Relaxed structures from a DFT study of interstitial Ta at the 30° Shockley partial in Si (Fd-3m)

They can include metastable forms and reference structures, such as a clean host or a free molecule. Learned potentials proposed many of the starting structures, and made any amorphous part.

The defect in the perfect supercell (Si576Ta, charge +1), relaxed in r2SCAN:
577
Lattice="20.0042 -18.8602 0 20.0042 18.8602 0 0 0 15.3993" pbc="T T T"
Si 20.006 -16.5 0
Si 22.229 -15.716 0
Si 15.559 -13.36 -0.001
Si 22.227 -13.359 0
Si 17.782 -12.574 0
Si 24.45 -12.574 0.002
Si 11.114 -10.216 -0.001
Si 17.781 -10.217 0
Si 13.337 -9.431 0
Si 20.003 -9.43 0
Si 26.673 -9.424 0.007
Si 13.336 -7.074 0
Si 20.001 -7.073 0
Si 26.656 -7.066 0.011
Si 8.892 -6.287 -0.001
Si 15.558 -6.288 0
Si 22.223 -6.286 0.002
Si 28.867 -6.266 0.047
Si 8.891 -3.93 0
Si 15.558 -3.931 0
Si 22.223 -3.928 0.001
Si 28.882 -3.915 0.013
Si 35.573 -3.919 0.006
Si 4.447 -3.144 -0.001
Si 11.114 -3.145 0
Si 17.78 -3.145 0
Si 24.445 -3.14 0.002
Si 31.11 -3.145 0.01
Si 4.445 -0.788 0
Si 11.114 -0.788 0
Si 17.782 -0.788 -0.001
Si 24.448 -0.783 0
Si 37.79 -0.78 0.001
Si 0.004 0.003 0
Si 6.667 -0.004 0
Si 13.336 -0.004 0
Si 20.003 -0.001 -0.001
Si 26.669 0.004 0.001
Si 33.342 0.001 0.001
Si 6.664 2.352 0.001
Si 13.337 2.353 0.001
Si 26.672 2.36 -0.001
Si 33.341 2.359 -0.001
Si 8.887 3.132 0.002
Si 22.227 3.144 -0.002
Si 28.894 3.145 -0.001
Si 35.564 3.143 0
Si 8.886 5.489 0.008
Si 28.896 5.502 -0.001
Si 11.112 6.255 0.006
Si 31.118 6.287 -0.001
Si 26.674 9.43 -0.002
Si 20.009 11.788 0
Si 26.674 11.788 -0.001
Si 15.59 12.587 0.002
Si 22.231 12.574 -0.001
Si 22.229 14.931 -0.001
Si 17.791 15.725 0.001
Si 11.054 8.593 0.084
Si 13.317 9.448 0.113
Si 13.369 11.856 0.089
Si 18.894 -15.716 1.925
Si 18.892 -13.359 1.925
Si 25.559 -13.361 1.927
Si 14.448 -12.574 1.924
Si 21.115 -12.574 1.925
Si 14.448 -10.217 1.924
Si 21.115 -10.217 1.923
Si 27.769 -10.216 1.938
Si 10.004 -9.43 1.924
Si 16.67 -9.431 1.925
Si 23.338 -9.429 1.926
Si 10.003 -7.073 1.924
Si 16.669 -7.074 1.925
Si 23.327 -7.072 1.93
Si 12.225 -6.288 1.924
Si 18.891 -6.288 1.925
Si 25.546 -6.283 1.935
Si 5.558 -3.93 1.924
Si 12.225 -3.931 1.924
Si 18.892 -3.931 1.924
Si 25.555 -3.926 1.928
Si 32.224 -3.914 1.938
Si 7.78 -3.145 1.925
Si 14.447 -3.146 1.925
Si 21.113 -3.143 1.926
Si 27.774 -3.13 1.936
Si 34.452 -3.14 1.929
Si 1.113 -0.784 1.925
Si 7.779 -0.789 1.925
Si 14.448 -0.789 1.925
Si 21.115 -0.786 1.924
Si 27.779 -0.776 1.93
Si 34.453 -0.783 1.926
Si 3.336 0 1.925
Si 10.002 -0.005 1.926
Si 16.67 -0.003 1.923
Si 23.337 0.001 1.925
Si 30.005 0 1.926
Si 36.676 0.002 1.925
Si 3.334 2.357 1.926
Si 10.001 2.351 1.927
Si 16.672 2.355 1.92
Si 23.339 2.358 1.923
Si 30.007 2.359 1.923
Si 36.675 2.359 1.925
Si 5.556 3.142 1.926
Si 12.225 3.13 1.929
Si 18.893 3.142 1.922
Si 25.561 3.145 1.924
Si 32.23 3.144 1.925
Si 12.222 5.486 1.934
Si 18.896 5.499 1.921
Si 25.562 5.502 1.923
Si 32.23 5.501 1.924
Si 7.777 6.286 1.93
Si 14.448 6.255 1.918
Si 21.118 6.287 1.922
Si 27.785 6.287 1.924
Si 21.118 8.644 1.919
Si 27.786 8.644 1.923
Si 16.696 9.44 1.915
Si 23.341 9.431 1.922
Si 16.682 11.795 1.931
Si 23.341 11.788 1.924
Si 18.904 12.578 1.927
Si 25.563 12.573 1.924
Si 18.898 14.935 1.926
Si 21.12 15.719 1.925
Si 29.978 -9.411 1.97
Si 29.989 -7.06 1.954
Si 32.2 -6.265 1.969
Si 14.489 8.611 1.952
Si 20.004 -16.502 3.85
Si 15.559 -13.358 3.85
Si 17.782 -12.573 3.85
Si 11.114 -10.216 3.849
Si 17.782 -10.216 3.85
Si 13.336 -9.431 3.849
Si 13.335 -7.074 3.849
Si 8.892 -6.288 3.849
Si 15.557 -6.288 3.85
Si 8.891 -3.931 3.849
Si 15.558 -3.931 3.85
Si 4.448 -3.143 3.85
Si 11.114 -3.146 3.85
Si 17.78 -3.147 3.848
Si 4.446 -0.786 3.85
Si 17.782 -0.79 3.846
Si 37.787 -0.784 3.85
Si 0.002 0.001 3.85
Si 6.669 -0.002 3.85
Si 20.003 -0.001 3.848
Si 20.006 2.356 3.846
Si 33.341 2.36 3.85
Si 15.56 3.134 3.847
Si 22.228 3.144 3.847
Si 28.895 3.143 3.849
Si 35.564 3.145 3.85
Si 15.565 5.491 3.849
Si 22.23 5.501 3.846
Si 28.896 5.501 3.848
Si 17.785 6.285 3.846
Si 24.451 6.288 3.847
Si 31.118 6.287 3.849
Si 17.791 8.642 3.847
Si 24.453 8.645 3.845
Si 13.323 9.439 3.835
Si 20.012 9.432 3.845
Si 26.675 9.43 3.847
Si 26.674 11.787 3.849
Si 22.233 12.575 3.85
Si 22.23 14.932 3.85
Si 17.785 15.719 3.85
Si 22.227 -15.717 3.85
Si 22.225 -13.36 3.85
Si 24.447 -12.574 3.852
Si 24.439 -10.217 3.855
Si 20.005 -9.43 3.85
Si 26.657 -9.427 3.858
Si 19.999 -7.073 3.852
Si 26.66 -7.07 3.857
Si 22.219 -6.286 3.854
Si 28.879 -6.276 3.871
Si 22.223 -3.929 3.851
Si 28.889 -3.919 3.857
Si 35.566 -3.925 3.852
Si 24.445 -3.141 3.852
Si 31.11 -3.129 3.858
Si 11.114 -0.79 3.85
Si 24.448 -0.783 3.85
Si 31.115 -0.775 3.854
Si 13.337 -0.006 3.851
Si 26.669 0.007 3.854
Si 33.34 0.003 3.851
Si 13.337 2.35 3.853
Si 6.667 2.356 3.851
Si 26.671 2.363 3.851
Si 8.89 3.14 3.851
Si 8.888 5.497 3.853
Si 11.108 6.286 3.853
Si 11.106 8.644 3.867
Si 13.335 11.795 3.865
Si 20.011 11.789 3.851
Si 15.558 12.579 3.851
Si 14.455 8.639 5.743
Si 18.893 -15.716 5.775
Si 18.893 -13.359 5.775
Si 25.559 -13.361 5.776
Si 14.448 -12.573 5.774
Si 21.115 -12.574 5.776
Si 14.447 -10.216 5.774
Si 21.112 -10.217 5.778
Si 27.779 -10.217 5.775
Si 10.003 -9.431 5.774
Si 16.67 -9.431 5.774
Si 23.333 -9.429 5.78
Si 29.998 -9.426 5.789
Si 10.003 -7.074 5.774
Si 16.667 -7.074 5.775
Si 23.332 -7.072 5.778
Si 30.002 -7.069 5.786
Si 12.225 -6.289 5.774
Si 18.888 -6.287 5.775
Si 25.553 -6.283 5.781
Si 32.223 -6.281 5.786
Si 5.559 -3.929 5.774
Si 12.225 -3.932 5.774
Si 18.89 -3.93 5.774
Si 25.556 -3.926 5.777
Si 32.228 -3.924 5.775
Si 7.781 -3.144 5.774
Si 14.447 -3.147 5.775
Si 21.112 -3.143 5.775
Si 27.777 -3.136 5.78
Si 34.452 -3.14 5.775
Si 1.113 -0.785 5.774
Si 7.78 -0.787 5.774
Si 14.448 -0.79 5.775
Si 21.114 -0.785 5.774
Si 27.781 -0.779 5.777
Si 34.453 -0.783 5.775
Si 3.335 0 5.775
Si 10.002 -0.003 5.775
Si 16.672 -0.009 5.771
Si 23.336 0.002 5.774
Si 30.003 0.006 5.779
Si 36.676 0.001 5.775
Si 16.676 2.346 5.767
Si 3.334 2.357 5.775
Si 10.002 2.354 5.775
Si 23.338 2.359 5.773
Si 30.006 2.362 5.776
Si 36.675 2.359 5.775
Si 5.556 3.142 5.775
Si 12.224 3.139 5.775
Si 18.895 3.14 5.772
Si 25.559 3.148 5.774
Si 32.229 3.145 5.775
Si 12.223 5.497 5.775
Si 18.898 5.497 5.769
Si 25.561 5.504 5.773
Si 32.23 5.502 5.774
Si 7.777 6.286 5.776
Si 14.445 6.281 5.767
Si 21.12 6.286 5.771
Si 27.785 6.287 5.773
Si 21.126 8.643 5.767
Si 27.785 8.644 5.773
Si 16.674 9.434 5.766
Si 23.346 9.431 5.771
Si 16.673 11.791 5.773
Si 23.343 11.788 5.774
Si 18.896 12.576 5.774
Si 25.565 12.574 5.774
Si 18.896 14.933 5.774
Si 21.119 15.718 5.774
Si 13.319 9.442 7.647
Si 20.005 -16.502 7.7
Si 22.228 -15.717 7.7
Si 15.559 -13.359 7.7
Si 22.227 -13.36 7.7
Si 17.781 -12.574 7.7
Si 24.449 -12.573 7.7
Si 11.114 -10.216 7.699
Si 17.778 -10.217 7.7
Si 24.451 -10.216 7.702
Si 13.337 -9.431 7.699
Si 19.999 -9.43 7.7
Si 26.675 -9.427 7.701
Si 13.335 -7.074 7.7
Si 19.999 -7.073 7.7
Si 26.667 -7.07 7.703
Si 8.892 -6.287 7.699
Si 15.557 -6.288 7.7
Si 22.219 -6.285 7.7
Si 28.888 -6.28 7.706
Si 8.891 -3.93 7.699
Si 15.558 -3.931 7.7
Si 22.222 -3.928 7.7
Si 28.892 -3.923 7.702
Si 35.566 -3.926 7.697
Si 4.448 -3.143 7.699
Si 11.114 -3.146 7.699
Si 17.78 -3.146 7.7
Si 24.443 -3.139 7.7
Si 31.115 -3.142 7.699
Si 4.446 -0.786 7.699
Si 11.114 -0.789 7.699
Si 17.782 -0.789 7.699
Si 24.447 -0.782 7.699
Si 31.118 -0.784 7.7
Si 37.788 -0.784 7.699
Si 0.002 0.001 7.699
Si 6.669 -0.001 7.699
Si 13.336 -0.004 7.7
Si 20.003 -0.001 7.699
Si 26.668 0.007 7.7
Si 33.34 0.002 7.699
Si 6.668 2.356 7.699
Si 13.336 2.354 7.699
Si 20.006 2.356 7.698
Si 26.671 2.363 7.699
Si 33.341 2.359 7.7
Si 8.891 3.14 7.7
Si 15.563 3.125 7.69
Si 22.227 3.144 7.698
Si 28.893 3.148 7.699
Si 35.563 3.144 7.699
Si 8.889 5.498 7.699
Si 15.572 5.479 7.678
Si 22.229 5.501 7.697
Si 28.895 5.504 7.699
Si 11.111 6.284 7.701
Si 17.788 6.282 7.695
Si 24.451 6.288 7.699
Si 31.118 6.287 7.699
Si 11.106 8.64 7.708
Si 17.802 8.639 7.679
Si 24.453 8.645 7.697
Si 20.02 9.432 7.691
Si 26.675 9.43 7.698
Si 13.338 11.796 7.705
Si 20.009 11.788 7.696
Si 26.675 11.787 7.699
Si 15.561 12.577 7.699
Si 22.231 12.575 7.698
Si 22.23 14.932 7.698
Si 17.785 15.719 7.698
Si 14.522 8.577 9.47
Si 18.893 -15.717 9.624
Si 18.892 -13.36 9.624
Si 25.561 -13.36 9.624
Si 14.448 -12.573 9.624
Si 21.115 -12.574 9.624
Si 14.447 -10.216 9.625
Si 21.11 -10.217 9.623
Si 27.792 -10.219 9.622
Si 10.004 -9.43 9.624
Si 16.669 -9.431 9.625
Si 23.331 -9.428 9.621
Si 10.003 -7.073 9.624
Si 16.668 -7.074 9.625
Si 23.329 -7.071 9.624
Si 30 -7.065 9.629
Si 12.225 -6.288 9.625
Si 18.89 -6.287 9.625
Si 25.549 -6.281 9.622
Si 32.221 -6.29 9.633
Si 5.558 -3.93 9.624
Si 12.225 -3.931 9.624
Si 18.891 -3.931 9.625
Si 25.554 -3.924 9.623
Si 32.234 -3.929 9.619
Si 7.781 -3.145 9.624
Si 14.447 -3.145 9.624
Si 21.112 -3.143 9.625
Si 27.774 -3.133 9.621
Si 34.454 -3.142 9.622
Si 1.113 -0.785 9.624
Si 7.78 -0.787 9.624
Si 14.448 -0.788 9.624
Si 21.115 -0.786 9.624
Si 27.779 -0.777 9.624
Si 34.453 -0.784 9.623
Si 3.336 0 9.624
Si 10.003 -0.005 9.624
Si 16.67 -0.004 9.623
Si 23.336 0.002 9.624
Si 30.003 0.006 9.621
Si 36.676 0 9.624
Si 3.335 2.358 9.624
Si 10.003 2.352 9.623
Si 16.672 2.354 9.621
Si 23.338 2.359 9.624
Si 30.006 2.362 9.623
Si 36.675 2.358 9.624
Si 5.558 3.143 9.625
Si 12.225 3.137 9.626
Si 18.894 3.141 9.623
Si 25.56 3.146 9.624
Si 32.229 3.145 9.624
Si 12.22 5.495 9.624
Si 18.897 5.498 9.622
Si 25.562 5.502 9.623
Si 32.229 5.502 9.624
Si 14.455 6.234 9.609
Si 7.782 6.286 9.623
Si 21.119 6.287 9.622
Si 27.784 6.288 9.624
Si 21.121 8.644 9.62
Si 27.785 8.645 9.623
Si 10.013 9.444 9.643
Si 16.709 9.436 9.61
Si 23.342 9.431 9.622
Si 16.675 11.792 9.62
Si 23.341 11.788 9.623
Si 18.9 12.574 9.623
Si 25.563 12.574 9.623
Si 18.898 14.931 9.621
Si 21.12 15.718 9.623
Si 13.477 9.367 11.372
Si 20.004 -16.503 11.549
Si 22.227 -15.718 11.549
Si 15.559 -13.359 11.549
Si 22.226 -13.361 11.549
Si 17.782 -12.574 11.549
Si 24.449 -12.575 11.548
Si 11.114 -10.216 11.549
Si 17.781 -10.216 11.55
Si 24.437 -10.217 11.545
Si 13.336 -9.431 11.549
Si 20.003 -9.43 11.55
Si 26.655 -9.418 11.522
Si 13.335 -7.074 11.549
Si 26.658 -7.063 11.548
Si 8.892 -6.287 11.549
Si 15.557 -6.288 11.55
Si 28.874 -6.269 11.532
Si 8.891 -3.93 11.549
Si 15.558 -3.931 11.549
Si 22.224 -3.928 11.55
Si 28.881 -3.916 11.547
Si 35.568 -3.933 11.542
Si 4.449 -3.142 11.549
Si 11.114 -3.146 11.549
Si 17.78 -3.145 11.549
Si 24.445 -3.14 11.55
Si 31.102 -3.132 11.525
Si 4.448 -0.784 11.549
Si 11.114 -0.788 11.549
Si 17.782 -0.788 11.548
Si 24.447 -0.783 11.549
Si 31.116 -0.774 11.546
Si 37.786 -0.787 11.548
Si 0.001 -0.001 11.549
Si 6.671 0.001 11.549
Si 13.336 -0.004 11.55
Si 20.003 -0.001 11.549
Si 33.342 0.002 11.547
Si 6.672 2.36 11.549
Si 20.006 2.356 11.547
Si 26.672 2.36 11.549
Si 33.341 2.36 11.549
Si 8.898 3.143 11.548
Si 15.56 3.136 11.547
Si 22.227 3.144 11.548
Si 28.894 3.145 11.549
Si 35.564 3.144 11.549
Si 8.901 5.503 11.542
Si 22.229 5.501 11.547
Si 28.895 5.502 11.549
Si 17.785 6.285 11.547
Si 24.451 6.288 11.548
Si 31.118 6.287 11.549
Si 17.789 8.641 11.547
Si 24.453 8.645 11.547
Si 11.187 8.655 11.531
Si 20.011 9.432 11.544
Si 26.674 9.431 11.548
Si 13.367 11.735 11.51
Si 20.009 11.789 11.548
Si 26.674 11.788 11.549
Si 22.231 12.575 11.548
Si 22.23 14.933 11.548
Si 17.787 15.714 11.546
Si 20.001 -7.073 11.55
Si 22.223 -6.285 11.551
Si 26.669 0.003 11.55
Si 13.337 2.354 11.55
Si 15.566 5.494 11.55
Si 11.129 6.296 11.562
Si 15.568 12.565 11.557
Si 27.72 -10.254 13.449
Si 14.464 8.637 13.399
Ta 12.233 10.203 13.444
Si 18.895 -15.716 13.474
Si 18.893 -13.359 13.474
Si 25.553 -13.368 13.474
Si 14.448 -12.574 13.474
Si 21.116 -12.573 13.474
Si 14.447 -10.216 13.474
Si 21.114 -10.217 13.475
Si 10.003 -9.43 13.474
Si 16.67 -9.431 13.474
Si 23.336 -9.428 13.475
Si 10.002 -7.073 13.474
Si 16.668 -7.073 13.475
Si 23.334 -7.071 13.476
Si 29.91 -7.013 13.494
Si 12.225 -6.288 13.474
Si 18.89 -6.287 13.475
Si 25.555 -6.281 13.479
Si 5.558 -3.929 13.474
Si 12.225 -3.931 13.474
Si 18.891 -3.93 13.474
Si 25.555 -3.925 13.476
Si 32.236 -3.867 13.455
Si 7.78 -3.144 13.474
Si 14.447 -3.146 13.474
Si 21.113 -3.143 13.475
Si 27.777 -3.139 13.479
Si 34.478 -3.137 13.472
Si 1.112 -0.785 13.474
Si 7.78 -0.787 13.474
Si 14.448 -0.789 13.474
Si 21.114 -0.786 13.474
Si 27.78 -0.782 13.476
Si 34.455 -0.778 13.474
Si 3.335 -0.002 13.474
Si 10.003 -0.003 13.474
Si 16.671 -0.005 13.473
Si 23.336 0.001 13.474
Si 30.003 0.002 13.474
Si 36.679 0.002 13.473
Si 3.332 2.355 13.474
Si 10.002 2.355 13.475
Si 16.673 2.352 13.471
Si 23.338 2.358 13.473
Si 30.006 2.36 13.474
Si 36.676 2.36 13.473
Si 5.555 3.136 13.474
Si 12.226 3.136 13.476
Si 18.894 3.141 13.472
Si 25.56 3.146 13.474
Si 32.229 3.144 13.474
Si 12.226 5.493 13.48
Si 18.898 5.498 13.471
Si 25.562 5.502 13.473
Si 32.229 5.501 13.474
Si 7.781 6.253 13.473
Si 14.44 6.284 13.47
Si 21.119 6.287 13.471
Si 27.784 6.287 13.473
Si 21.121 8.644 13.469
Si 27.785 8.645 13.473
Si 16.673 9.443 13.467
Si 23.342 9.431 13.471
Si 16.683 11.793 13.477
Si 23.341 11.788 13.473
Si 18.903 12.577 13.474
Si 25.563 12.574 13.473
Si 18.897 14.934 13.474
Si 21.119 15.718 13.473
Si 29.889 -9.406 13.582
Si 32.184 -6.201 13.559
Si 24.449 -10.217 15.397
Si 31.119 -0.784 15.397
Si 20.006 2.356 15.397
Si 15.56 3.138 15.393
Si 15.566 5.495 15.389
Si 22.229 5.501 15.397
Si 17.786 6.285 15.394
Si 24.451 6.288 15.398
Si 17.788 8.641 15.387
Si 24.452 8.645 15.397
Si 20.009 9.431 15.392
